Relaxed structures: R3m NiS(11-20) on Fm-3m YH2(111)

6 cells of NiS(11-20) on 9 of YH2(111), with [0001] along [1-21]; the film is strained by +2.0% and +0.7% in the plane and −0.8% along its normal. The learned potential PET-MAD placed the film on the substrate, for up to three pairs of terminations. DFT then relaxed up to 6 Å on each side of the interface, with the rest of the substrate held and the rest of the film rigid, and the same atoms of each slab alone.

The interface (72 H, 54 Ni, 54 S and 36 Y atoms), relaxed in r2SCAN+rVV10:
216
Lattice="0 6.3584 0 -16.5196 -3.1792 0 0 0 38.4" pbc="T T F"
H -12.856 -1.057 6.788
H -9.185 -1.057 6.788
H -5.514 -1.057 6.788
H -14.691 2.123 6.788
H -11.02 2.122 6.788
H -7.349 2.122 6.788
H -3.678 2.122 6.788
H -0.007 2.123 6.788
H -1.843 5.302 6.788
Y -14.693 -0.005 7.717
Y -11.022 -0.005 7.717
Y -7.351 -0.005 7.717
Y -3.68 -0.005 7.717
Y -12.857 3.175 7.717
Y -9.186 3.175 7.717
Y -5.515 3.175 7.717
Y -1.844 3.175 7.717
Y -0.009 6.354 7.717
H -14.698 -2.123 8.398
H -12.863 1.056 8.398
H -9.192 1.056 8.398
H -5.521 1.056 8.398
H -1.85 1.056 8.398
H -11.027 4.236 8.398
H -7.356 4.235 8.398
H -3.685 4.236 8.398
H -0.014 4.236 8.398
H -14.693 -0.002 9.912
H -11.022 -0.002 9.912
H -7.351 -0.002 9.912
H -3.68 -0.002 9.912
H -0.009 -0.002 9.912
H -12.857 3.178 9.912
H -9.186 3.178 9.912
H -5.515 3.178 9.912
H -1.844 3.178 9.912
Y -14.693 -2.123 10.684
Y -12.857 1.057 10.684
Y -9.186 1.057 10.684
Y -5.515 1.057 10.684
Y -1.844 1.057 10.684
Y -11.022 4.236 10.684
Y -7.351 4.236 10.684
Y -3.68 4.236 10.684
Y -0.009 4.236 10.684
H -12.857 -1.061 11.428
H -9.185 -1.061 11.428
H -5.514 -1.061 11.428
H -14.692 2.118 11.428
H -11.021 2.118 11.428
H -7.35 2.118 11.428
H -3.679 2.118 11.428
H -0.008 2.118 11.428
H -1.843 5.298 11.428
H -9.19 1.043 12.947
H -16.511 1.072 12.947
H -5.495 1.059 12.937
H -1.825 1.069 12.931
H -7.344 4.202 12.944
H -3.66 4.257 12.933
H -14.693 -2.107 12.958
H -12.866 1.041 12.952
H -11.01 4.222 12.951
Y -12.842 -1.069 13.647
Y -9.148 -1.082 13.634
Y -5.538 -1.058 13.607
Y -11.043 2.091 13.625
Y -7.334 2.079 13.626
Y -3.645 2.127 13.607
Y -14.686 2.12 13.652
Y -0.032 2.142 13.667
Y -1.794 5.326 13.65
H -3.693 0.005 14.318
H -10.995 -0.033 14.448
H -9.183 3.122 14.423
H -5.514 3.157 14.396
H -16.496 -3.138 14.497
H -14.671 -0.001 14.46
H -7.325 -0.012 14.502
H -12.843 3.172 14.53
H -1.837 3.207 14.501
H -9.016 -1.193 15.817
H -3.638 2.046 15.84
H -5.605 -1.06 15.904
H -11.061 2.022 15.868
H -14.683 2.091 15.853
H -7.301 2.1 15.934
H -0.089 2.25 15.91
H -3.664 4.226 15.886
H -1.731 5.391 15.921
H -12.789 -1.008 15.996
H -9.085 0.944 16.143
H -14.614 -2.097 16.178
H -10.986 4.166 16.218
Y -3.651 0.006 16.534
Y -5.516 3.169 16.622
Y -10.903 -0.065 16.729
Y -14.642 0.097 16.722
H -5.528 1.029 16.672
Y -9.185 3.107 16.661
Y -16.445 -3.026 16.845
Y -12.816 3.131 16.847
Y -1.912 3.189 16.801
Y -7.334 -0.097 16.944
H -12.728 1.013 17.017
H -7.314 4.153 16.979
H -0.13 4.32 17.125
H -1.878 1.082 17.238
S -9.28 -1.352 18.598
S -14.689 2.22 18.619
Ni -0.154 4.267 18.739
S -15.66 -1.014 18.831
S -10.149 1.746 18.781
S -4.009 3.349 18.771
S -4.143 0.135 19.025
Ni -10.976 3.757 19.08
Ni -5.539 1.81 19.248
Ni -5.565 4.923 19.406
Ni -10.834 -0.182 19.565
S -6.979 0.292 19.8
Ni -16.241 -2.863 19.883
S -6.897 3.329 20.074
S -1.425 4.689 20.386
S -12.638 0.391 20.497
S -1.526 1.455 20.522
S -12.551 3.678 20.469
Ni -8.866 1.197 20.684
Ni -8.906 3.991 20.709
Ni -14.258 -1.178 20.778
Ni -14.14 2.014 20.783
Ni -3.137 3.121 20.805
Ni -3.124 -0.088 20.897
Ni -6.478 1.555 21.642
S -9.801 -0.705 21.88
S -15.342 -2.858 22.01
S -15.353 0.325 22.026
S -4.307 1.534 22.012
Ni -1.019 3.092 22.035
S -4.323 4.686 22.046
Ni -12.075 -1.125 22.064
Ni -1.02 -0.081 22.108
Ni -12.062 2.04 22.078
S -9.867 2.469 22.126
Ni -6.485 4.231 22.054
Ni -8.661 0.916 23.151
Ni -8.726 4.118 23.227
Ni -14.242 -1.15 23.27
Ni -3.242 -0.047 23.289
Ni -14.24 1.993 23.251
Ni -3.218 3.117 23.252
S -7.099 2.432 23.537
S -7.16 -0.787 23.613
S -12.586 0.357 23.613
S -1.583 1.416 23.627
S -12.625 3.542 23.624
S -1.558 4.585 23.6
S -9.841 -1.778 25.133
S -15.347 -0.718 25.133
S -4.334 0.342 25.133
S -9.841 1.401 25.133
S -15.347 2.461 25.133
S -4.334 3.521 25.133
Ni -11.475 -0.119 25.471
Ni -0.462 0.941 25.471
Ni -5.968 2 25.471
Ni -11.475 3.06 25.471
Ni -0.462 4.12 25.471
Ni -5.968 5.179 25.471
Ni -14.815 -2.226 26.71
S -12.6 -1.792 26.71
Ni -9.309 -0.106 26.71
S -7.093 0.327 26.71
Ni -14.815 0.953 26.71
S -12.6 1.387 26.71
Ni -3.802 2.013 26.71
S -1.586 2.447 26.71
Ni -9.309 3.073 26.71
S -7.093 3.506 26.71
Ni -3.802 5.192 26.71
S -1.586 5.626 26.71
Ni -11.478 -0.157 27.931
Ni -0.465 0.903 27.931
Ni -5.972 1.962 27.931
Ni -11.478 3.022 27.931
Ni -0.465 4.082 27.931
Ni -5.972 5.142 27.931
S -9.805 -1.691 28.253
S -15.311 -0.631 28.253
S -4.298 0.428 28.253
S -9.805 1.488 28.253
S -15.311 2.548 28.253
S -4.298 3.607 28.253
S -6.902 -1.186 29.95
S -12.409 -0.126 29.95
S -1.396 0.933 29.95
S -6.902 1.993 29.95
S -12.409 3.053 29.95
S -1.396 4.113 29.95
Ni -8.963 -1.567 30.254
Ni -14.47 -0.507 30.254
Ni -3.457 0.553 30.254
Ni -8.963 1.612 30.254
Ni -14.47 2.672 30.254
Ni -3.457 3.732 30.254
Ni -11.278 -1.693 30.846
Ni -5.772 0.426 30.846
Ni -11.278 1.486 30.846
Ni -0.265 2.546 30.846
Ni -5.772 3.605 30.846
Ni -0.265 5.725 30.846
S -15.356 -2.181 31.589
S -9.849 -0.061 31.589
S -15.356 0.999 31.589
S -4.343 2.058 31.589
S -9.849 3.118 31.589
S -4.343 5.237 31.589

The strained slab of R3m NiS(11-20) alone (54 Ni and 54 S atoms), relaxed in r2SCAN+rVV10:
108
Lattice="0 6.3584 0 -16.5196 -3.1792 0 0 0 25.92" pbc="T T F"
S -15.247 -1.382 6.571
S -4.171 0.077 6.61
S -9.654 1.182 6.589
S -15.251 1.806 6.586
S -4.208 3.213 6.599
S -9.674 4.358 6.576
Ni -5.56 4.842 7.094
Ni -10.988 -0.413 7.25
Ni -10.948 2.76 7.348
Ni -16.346 -2.982 7.54
Ni -5.394 1.636 7.548
Ni -16.31 0.189 7.563
S -12.285 -1.99 7.945
S -12.304 1.174 7.938
S -6.818 3.302 7.91
S -6.857 0.003 8.018
S -1.467 1.667 8.169
S -1.426 4.864 8.167
Ni -14.282 -1.387 8.538
Ni -14.282 1.812 8.55
Ni -3.204 -0.053 8.591
Ni -8.775 0.888 8.576
Ni -3.268 3.083 8.58
Ni -8.785 4.054 8.556
S -15.318 0.193 9.729
Ni -6.481 4.519 9.696
S -9.784 -0.776 9.813
S -4.312 1.462 9.806
S -9.782 2.404 9.801
Ni -1.038 3.13 9.832
S -15.311 3.382 9.755
S -4.283 4.662 9.758
Ni -11.958 -1.126 9.91
Ni -1.01 -0.044 9.851
Ni -6.45 0.98 9.918
Ni -11.949 1.994 9.918
Ni -14.182 -1.195 11.02
Ni -3.19 -0.062 11.036
Ni -8.661 0.94 11.046
Ni -14.173 1.996 11.027
Ni -3.219 3.153 11.029
Ni -8.644 4.103 11.017
S -7.091 -0.723 11.422
S -12.574 0.324 11.391
S -1.539 1.432 11.374
S -7.057 2.439 11.383
S -12.539 3.504 11.357
S -1.519 4.612 11.363
S -9.797 -1.764 12.913
S -15.303 -0.705 12.913
S -4.29 0.355 12.913
S -9.797 1.415 12.913
S -15.303 2.474 12.913
S -4.29 3.534 12.913
Ni -11.43 -0.106 13.251
Ni -0.417 0.954 13.251
Ni -5.924 2.014 13.251
Ni -11.43 3.074 13.251
Ni -0.417 4.133 13.251
Ni -5.924 5.193 13.251
Ni -14.771 -2.212 14.49
S -12.555 -1.779 14.491
Ni -9.264 -0.093 14.49
S -7.049 0.341 14.491
Ni -14.771 0.967 14.49
S -12.555 1.4 14.491
Ni -3.758 2.026 14.49
S -1.542 2.46 14.491
Ni -9.264 3.086 14.49
S -7.049 3.52 14.491
Ni -3.758 5.206 14.49
S -1.542 5.639 14.491
Ni -11.434 -0.143 15.711
Ni -0.421 0.916 15.711
Ni -5.928 1.976 15.711
Ni -11.434 3.036 15.711
Ni -0.421 4.095 15.711
Ni -5.928 5.155 15.711
S -9.761 -1.678 16.033
S -15.267 -0.618 16.033
S -4.254 0.442 16.033
S -9.761 1.502 16.033
S -15.267 2.561 16.033
S -4.254 3.621 16.033
S -6.858 -1.173 17.73
S -12.364 -0.113 17.73
S -1.351 0.947 17.73
S -6.858 2.007 17.73
S -12.364 3.066 17.73
S -1.351 4.126 17.73
Ni -8.919 -1.553 18.035
Ni -14.425 -0.494 18.035
Ni -3.413 0.566 18.035
Ni -8.919 1.626 18.035
Ni -14.425 2.686 18.035
Ni -3.413 3.745 18.035
Ni -11.234 -1.68 18.626
Ni -5.728 0.44 18.626
Ni -11.234 1.499 18.626
Ni -0.221 2.559 18.626
Ni -5.728 3.619 18.626
Ni -0.221 5.738 18.626
S -15.312 -2.167 19.37
S -9.805 -0.048 19.37
S -15.312 1.012 19.37
S -4.299 2.072 19.37
S -9.805 3.132 19.37
S -4.299 5.251 19.37

The interface (72 H, 54 Ni, 54 S and 36 Y atoms), relaxed in r2SCAN+rVV10:
216
Lattice="0 6.3584 0 -16.5196 -3.1792 0 0 0 38.4" pbc="T T F"
H -12.856 -1.057 6.709
H -9.185 -1.057 6.709
H -5.514 -1.057 6.709
H -14.691 2.123 6.709
H -11.02 2.122 6.709
H -7.349 2.122 6.709
H -3.678 2.122 6.709
H -0.007 2.123 6.709
H -1.843 5.302 6.709
Y -14.693 -0.005 7.638
Y -11.022 -0.005 7.638
Y -7.351 -0.005 7.638
Y -3.68 -0.005 7.638
Y -12.857 3.175 7.638
Y -9.186 3.175 7.638
Y -5.515 3.175 7.638
Y -1.844 3.175 7.638
Y -0.009 6.354 7.638
H -14.698 -2.123 8.319
H -12.863 1.056 8.319
H -9.192 1.056 8.319
H -5.521 1.056 8.319
H -1.85 1.056 8.319
H -11.027 4.236 8.319
H -7.356 4.235 8.319
H -3.685 4.236 8.319
H -0.014 4.236 8.319
H -14.693 -0.002 9.833
H -11.022 -0.002 9.833
H -7.351 -0.002 9.833
H -3.68 -0.002 9.833
H -0.009 -0.002 9.833
H -12.857 3.178 9.833
H -9.186 3.178 9.833
H -5.515 3.178 9.833
H -1.844 3.178 9.833
Y -14.693 -2.123 10.605
Y -12.857 1.057 10.605
Y -9.186 1.057 10.605
Y -5.515 1.057 10.605
Y -1.844 1.057 10.605
Y -11.022 4.236 10.605
Y -7.351 4.236 10.605
Y -3.68 4.236 10.605
Y -0.009 4.236 10.605
H -12.857 -1.061 11.349
H -9.185 -1.061 11.349
H -5.514 -1.061 11.349
H -14.692 2.118 11.349
H -11.021 2.118 11.349
H -7.35 2.118 11.349
H -3.679 2.118 11.349
H -0.008 2.118 11.349
H -1.843 5.298 11.349
H -14.686 -2.094 12.83
H -1.847 1.065 12.85
H -12.863 1.049 12.866
H -16.509 1.061 12.87
H -9.172 1.077 12.867
H -5.505 1.072 12.855
H -11.003 4.238 12.866
H -7.342 4.228 12.868
H -3.69 4.259 12.87
Y -11.045 2.114 13.547
Y -1.822 5.323 13.547
Y -12.831 -1.074 13.567
Y -9.162 -1.047 13.551
Y -5.549 -1.026 13.583
Y -7.306 2.106 13.591
Y -3.676 2.119 13.556
Y -0.029 2.102 13.555
Y -14.671 2.16 13.565
H -14.693 0.034 14.265
H -3.68 0.005 14.292
H -9.181 3.177 14.299
H -11.015 0.003 14.378
H -12.805 3.163 14.444
H -5.516 3.216 14.405
H -1.824 3.212 14.395
H -0.022 6.33 14.386
H -7.343 0.007 14.472
H -14.687 -2.172 15.474
H -9.146 -1.088 15.732
H -14.611 2.064 15.766
H -3.66 2.091 15.77
H -0.081 2.121 15.821
H -12.784 -1.028 15.859
H -5.606 -0.944 15.932
H -9.141 1.038 15.906
H -11.085 2.141 15.862
H -7.254 2.137 15.914
H -3.671 4.275 15.929
H -1.788 5.41 15.892
Y -14.687 0.01 16.458
Y -3.661 0.071 16.514
Y -9.199 3.269 16.492
H -0.019 4.277 16.496
Y -1.822 3.193 16.647
Y -16.449 -3.155 16.687
H -11.087 -2.127 16.687
Y -10.945 -0.001 16.663
Y -12.886 3.137 16.742
Y -5.481 3.22 16.672
Y -7.373 0.025 16.884
H -12.79 1.013 16.924
H -7.316 4.254 16.937
H -1.794 1.088 17.076
H -5.506 1.108 17.355
S -14.666 -1.826 18.413
S -9.281 -1.148 18.567
S -14.827 1.486 18.628
S -3.628 2.934 18.627
S -9.204 1.876 18.693
S -3.445 -0.374 19.044
Ni -5.087 1.252 19.086
Ni -16.113 -0.292 19.224
Ni -10.642 3.52 19.242
Ni -5.075 4.532 19.343
Ni -10.618 0.365 19.511
Ni -16.095 2.951 19.574
S -6.365 2.898 19.893
S -6.391 -0.26 19.986
S -11.883 -1.268 20.071
S -0.853 1.348 20.14
S -11.9 1.97 20.073
S -0.828 4.429 20.089
Ni -13.967 -1.356 20.59
Ni -8.434 -0.388 20.642
Ni -8.422 2.862 20.585
Ni -2.932 4.248 20.63
Ni -2.951 1.048 20.663
Ni -13.98 1.831 20.655
Ni -4.992 -0.291 21.631
Ni -5.021 2.768 21.582
Ni -10.49 -1.686 21.651
Ni -16.003 0.645 21.659
Ni -10.486 1.969 21.695
Ni -15.982 -2.059 21.755
S -14.016 0.208 22.048
S -8.545 1.251 22.034
S -3.017 2.622 22.066
S -14.095 3.429 22.055
S -8.48 4.39 22.053
S -2.995 5.78 22.121
S -11.388 -1.392 23.581
S -5.899 -0.317 23.578
S -0.397 0.795 23.627
S -11.411 1.809 23.599
S -5.899 2.848 23.554
S -0.377 3.955 23.596
Ni -13.021 0.261 23.946
Ni -7.514 1.321 23.946
Ni -2.008 2.381 23.946
Ni -13.021 3.441 23.946
Ni -7.514 4.5 23.946
Ni -2.008 5.56 23.946
S -14.146 -1.245 25.186
Ni -16.361 -0.811 25.185
S -8.639 -0.185 25.186
Ni -10.855 0.249 25.185
S -3.132 0.875 25.186
Ni -5.348 1.308 25.185
S -14.146 1.935 25.186
Ni -16.361 2.368 25.185
S -8.639 2.994 25.186
Ni -10.855 3.428 25.185
S -3.132 4.054 25.186
Ni -5.348 4.488 25.185
Ni -13.021 0.261 26.427
Ni -7.515 1.321 26.427
Ni -2.008 2.381 26.427
Ni -13.021 3.441 26.427
Ni -7.515 4.5 26.427
Ni -2.008 5.56 26.427
S -11.384 -1.258 26.761
S -5.878 -0.198 26.761
S -0.371 0.861 26.761
S -11.384 1.921 26.761
S -5.878 2.981 26.761
S -0.371 4.04 26.761
S -14.104 -0.104 28.332
S -8.598 0.956 28.332
S -3.091 2.016 28.332
S -14.104 3.075 28.332
S -8.598 4.135 28.332
S -3.091 5.195 28.332
Ni -15.73 -1.867 28.53
Ni -10.224 -0.807 28.53
Ni -4.717 0.253 28.53
Ni -15.73 1.312 28.53
Ni -10.224 2.372 28.53
Ni -4.717 3.432 28.53
Ni -13.697 -1.642 29.849
Ni -8.191 -0.582 29.849
Ni -2.684 0.477 29.849
Ni -13.697 1.537 29.849
Ni -8.191 2.597 29.849
Ni -2.684 3.656 29.849
S -11.555 -1.559 30.156
S -6.048 -0.5 30.156
S -0.542 0.56 30.156
S -11.555 1.62 30.156
S -6.048 2.679 30.156
S -0.542 3.739 30.156
Ni -15.863 -1.028 30.98
Ni -10.357 0.032 30.98
Ni -4.85 1.092 30.98
Ni -15.863 2.151 30.98
Ni -10.357 3.211 30.98
Ni -4.85 4.271 30.98
S -14.512 -2.629 31.669
S -9.006 -1.57 31.669
S -3.499 -0.51 31.669
S -14.512 0.55 31.669
S -9.006 1.61 31.669
S -3.499 2.669 31.669

The strained slab of R3m NiS(11-20) alone (54 Ni and 54 S atoms), relaxed in r2SCAN+rVV10:
108
Lattice="0 6.3584 0 -16.5196 -3.1792 0 0 0 26.88" pbc="T T F"
S -14.723 -2.081 6.937
S -9.3 -1.115 6.926
S -14.723 1.099 6.937
S -9.3 2.064 6.926
S -3.603 -0.407 7.217
S -3.603 2.772 7.217
Ni -16.064 -0.47 7.619
Ni -10.63 0.492 7.619
Ni -16.065 2.71 7.619
Ni -10.63 3.671 7.618
Ni -5.136 1.238 7.764
Ni -5.136 4.418 7.764
S -6.439 -0.333 8.323
S -0.806 1.118 8.335
S -6.439 2.846 8.323
S -0.806 4.297 8.334
S -11.882 -1.106 8.354
S -11.882 2.074 8.354
Ni -2.945 1.079 8.83
Ni -2.945 4.258 8.83
Ni -13.994 -1.257 8.867
Ni -8.537 -0.317 8.857
Ni -13.994 1.923 8.867
Ni -8.537 2.862 8.857
Ni -5.006 -0.393 9.914
Ni -5.006 2.786 9.914
Ni -15.975 -2.374 9.96
Ni -10.5 -1.415 9.956
Ni -15.975 0.806 9.96
Ni -10.5 1.765 9.956
S -2.971 -0.549 10.325
S -13.997 0.321 10.332
S -8.517 1.274 10.33
S -2.971 2.63 10.325
S -13.997 3.5 10.332
S -8.517 4.453 10.33
S -5.872 -0.295 11.848
S -5.872 2.884 11.848
S -11.382 -1.339 11.87
S -0.365 0.797 11.865
S -11.383 1.84 11.87
S -0.365 3.976 11.865
Ni -12.996 0.296 12.215
Ni -7.49 1.355 12.215
Ni -1.984 2.415 12.215
Ni -12.996 3.475 12.215
Ni -7.49 4.535 12.215
Ni -1.984 5.594 12.215
S -14.121 -1.21 13.454
Ni -16.337 -0.777 13.454
S -8.615 -0.151 13.454
Ni -10.831 0.283 13.454
S -3.108 0.909 13.454
Ni -5.324 1.343 13.454
S -14.121 1.969 13.454
Ni -16.337 2.402 13.454
S -8.615 3.029 13.454
Ni -10.831 3.462 13.454
S -3.108 4.088 13.454
Ni -5.324 4.522 13.454
Ni -12.997 0.296 14.695
Ni -7.49 1.355 14.695
Ni -1.984 2.415 14.695
Ni -12.997 3.475 14.695
Ni -7.49 4.535 14.695
Ni -1.984 5.594 14.695
S -11.36 -1.224 15.03
S -5.854 -0.164 15.03
S -0.347 0.896 15.03
S -11.36 1.955 15.03
S -5.854 3.015 15.03
S -0.347 4.075 15.03
S -14.08 -0.07 16.601
S -8.574 0.99 16.601
S -3.067 2.05 16.601
S -14.08 3.11 16.601
S -8.574 4.169 16.601
S -3.067 5.229 16.601
Ni -15.706 -1.833 16.798
Ni -10.2 -0.773 16.798
Ni -4.693 0.287 16.798
Ni -15.706 1.347 16.798
Ni -10.2 2.406 16.798
Ni -4.693 3.466 16.798
Ni -13.673 -1.608 18.118
Ni -8.166 -0.548 18.118
Ni -2.66 0.512 18.118
Ni -13.673 1.571 18.118
Ni -8.166 2.631 18.118
Ni -2.66 3.691 18.118
S -11.531 -1.525 18.425
S -6.024 -0.465 18.425
S -0.517 0.594 18.425
S -11.531 1.654 18.425
S -6.024 2.714 18.425
S -0.517 3.774 18.425
Ni -15.839 -0.993 19.248
Ni -10.332 0.066 19.248
Ni -4.826 1.126 19.248
Ni -15.839 2.186 19.248
Ni -10.332 3.245 19.248
Ni -4.826 4.305 19.248
S -14.488 -2.595 19.938
S -8.982 -1.535 19.938
S -3.475 -0.476 19.938
S -14.488 0.584 19.938
S -8.982 1.644 19.938
S -3.475 2.704 19.938

The interface (72 H, 54 Ni, 54 S and 36 Y atoms), relaxed in r2SCAN+rVV10:
216
Lattice="0 6.3584 0 -16.5196 -3.1792 0 0 0 38.4" pbc="T T F"
H -12.856 -1.057 6.903
H -9.185 -1.057 6.903
H -5.514 -1.057 6.903
H -14.691 2.123 6.903
H -11.02 2.122 6.903
H -7.349 2.122 6.903
H -3.678 2.122 6.903
H -0.007 2.123 6.903
H -1.843 5.302 6.903
Y -14.693 -0.005 7.832
Y -11.022 -0.005 7.832
Y -7.351 -0.005 7.832
Y -3.68 -0.005 7.832
Y -12.857 3.175 7.832
Y -9.186 3.175 7.832
Y -5.515 3.175 7.832
Y -1.844 3.175 7.832
Y -0.009 6.354 7.832
H -14.698 -2.123 8.513
H -12.863 1.056 8.513
H -9.192 1.056 8.513
H -5.521 1.056 8.513
H -1.85 1.056 8.513
H -11.027 4.236 8.513
H -7.356 4.235 8.513
H -3.685 4.236 8.513
H -0.014 4.236 8.513
H -14.693 -0.002 10.027
H -11.022 -0.002 10.027
H -7.351 -0.002 10.027
H -3.68 -0.002 10.027
H -0.009 -0.002 10.027
H -12.857 3.178 10.027
H -9.186 3.178 10.027
H -5.515 3.178 10.027
H -1.844 3.178 10.027
Y -14.693 -2.123 10.799
Y -12.857 1.057 10.799
Y -9.186 1.057 10.799
Y -5.515 1.057 10.799
Y -1.844 1.057 10.799
Y -11.022 4.236 10.799
Y -7.351 4.236 10.799
Y -3.68 4.236 10.799
Y -0.009 4.236 10.799
H -12.857 -1.061 11.543
H -9.185 -1.061 11.543
H -5.514 -1.061 11.543
H -14.692 2.118 11.543
H -11.021 2.118 11.543
H -7.35 2.118 11.543
H -3.679 2.118 11.543
H -0.008 2.118 11.543
H -1.843 5.298 11.543
H -14.691 -2.103 12.97
H -5.507 1.049 13.037
H -16.499 1.063 13.041
H -3.676 4.243 13.046
H -12.886 1.037 13.08
H -9.172 1.05 13.056
H -1.826 1.081 13.053
H -11.035 4.215 13.07
H -7.349 4.219 13.069
Y -9.192 -1.074 13.719
Y -11.029 2.093 13.735
Y -3.696 2.108 13.741
Y -1.802 5.313 13.736
Y -16.486 -1.061 13.784
Y -12.881 -1.119 13.795
Y -5.532 -1.051 13.756
Y -7.306 2.091 13.767
Y -14.71 2.184 13.818
H -3.664 -0.008 14.455
H -14.649 0.091 14.523
H -9.169 3.144 14.523
H -1.831 3.173 14.492
H -11.041 -0.022 14.571
H -7.37 -0.024 14.591
H -0.071 0.003 14.561
H -12.793 3.106 14.613
H -5.528 3.2 14.612
H -14.749 -2.108 15.29
H -9.249 -1.141 15.874
H -3.727 2.029 15.943
H -5.585 -0.984 16.034
H -11.014 2.127 16.013
H -0.006 2.188 15.998
H -3.678 4.221 15.996
H -1.753 5.362 16.022
H -12.79 -1.148 16.054
H -14.708 2.106 16.06
H -7.231 2.11 16.054
H -9.184 1.017 16.28
H -12.781 0.975 16.599
Y -3.695 0.003 16.687
Y -1.773 3.177 16.723
Y -16.512 -3.1 16.845
Y -14.662 -0.006 16.763
Y -9.188 3.211 16.773
Y -10.957 -0.059 16.891
Y -7.405 0.009 16.933
Y -5.44 3.179 16.926
H -7.289 4.227 16.866
H -1.845 1.073 17.034
Y -12.822 3.022 16.987
H -11.064 4.179 17.046
H -0.051 4.326 17.371
H -5.539 1.044 17.558
S -14.487 -1.969 18.573
S -9.093 -1.138 18.644
S -3.321 3.098 18.752
Ni -16.51 1.284 18.97
S -14.328 1.273 19.026
Ni -16.463 -1.333 19.14
Ni -5.599 0.611 19.133
S -8.712 2.055 19.061
S -3.49 -0.051 19.246
Ni -10.817 2.343 19.392
Ni -4.891 4.432 19.454
Ni -10.745 -0.158 19.68
Ni -13.252 -0.571 19.964
Ni -8.002 0.248 20.05
Ni -13.208 2.885 20.004
Ni -7.679 3.786 19.989
S -0.543 0.01 20.14
Ni -2.214 1.532 20.138
Ni -2.215 4.74 20.106
S -5.885 2.594 20.252
S -11.593 -2.04 20.366
S -6.29 -0.788 20.617
S -0.749 3.248 20.599
S -11.992 1.186 20.733
S -14.426 -0.983 21.952
S -8.981 0.07 21.992
S -3.361 1.198 22.047
S -14.433 2.253 22.016
S -8.869 3.276 21.993
S -3.381 4.37 22.029
Ni -16.052 -2.611 22.308
Ni -10.559 -1.572 22.34
Ni -5.01 2.748 22.333
Ni -5.027 -0.417 22.404
Ni -16.042 0.58 22.376
Ni -10.552 1.661 22.382
Ni -13.886 -2.606 23.584
Ni -8.383 -1.557 23.576
Ni -2.85 -0.473 23.598
S -11.676 0.104 23.64
Ni -13.89 0.562 23.59
S -6.163 1.231 23.554
Ni -8.372 1.628 23.556
S -0.648 2.236 23.608
Ni -2.862 2.711 23.613
S -11.671 3.305 23.606
S -6.155 4.381 23.6
S -0.648 5.439 23.559
Ni -16.047 -2.594 24.834
Ni -10.541 -1.535 24.834
Ni -5.034 -0.475 24.834
Ni -16.047 0.585 24.834
Ni -10.541 1.645 24.834
Ni -5.034 2.704 24.834
S -14.41 -0.935 25.169
S -8.904 0.125 25.169
S -3.397 1.185 25.169
S -14.41 2.244 25.169
S -8.904 3.304 25.169
S -3.397 4.364 25.169
S -11.66 -1.995 26.713
S -6.153 -0.935 26.713
S -0.647 0.124 26.713
S -11.66 1.184 26.713
S -6.153 2.244 26.713
S -0.647 3.303 26.713
Ni -13.271 -0.449 27.047
Ni -7.765 0.611 27.047
Ni -2.258 1.671 27.047
Ni -13.271 2.73 27.047
Ni -7.765 3.79 27.047
Ni -2.258 4.85 27.047
S -14.419 -1.897 28.257
S -8.912 -0.837 28.257
Ni -11.127 -0.58 28.294
S -3.406 0.223 28.257
Ni -5.62 0.479 28.294
S -14.419 1.282 28.257
Ni -0.114 1.539 28.294
S -8.912 2.342 28.257
Ni -11.127 2.599 28.294
S -3.406 3.402 28.257
Ni -5.62 3.659 28.294
Ni -0.114 4.718 28.294
Ni -13.431 -0.323 29.516
Ni -7.925 0.737 29.516
Ni -2.418 1.797 29.516
Ni -13.431 2.857 29.516
Ni -7.925 3.916 29.516
Ni -2.418 4.976 29.516
S -11.581 0.843 29.968
S -6.074 1.903 29.968
S -0.567 2.962 29.968
S -11.581 4.022 29.968
S -6.074 5.082 29.968
S -0.567 6.142 29.968
Ni -15.767 -1.822 30.821
Ni -10.261 -0.762 30.821
Ni -4.754 0.297 30.821
Ni -15.767 1.357 30.821
Ni -10.261 2.417 30.821
Ni -4.754 3.477 30.821
S -14.463 -0.252 31.466
S -8.956 0.808 31.466
S -3.45 1.868 31.466
S -14.463 2.927 31.466
S -8.956 3.987 31.466
S -3.45 5.047 31.466
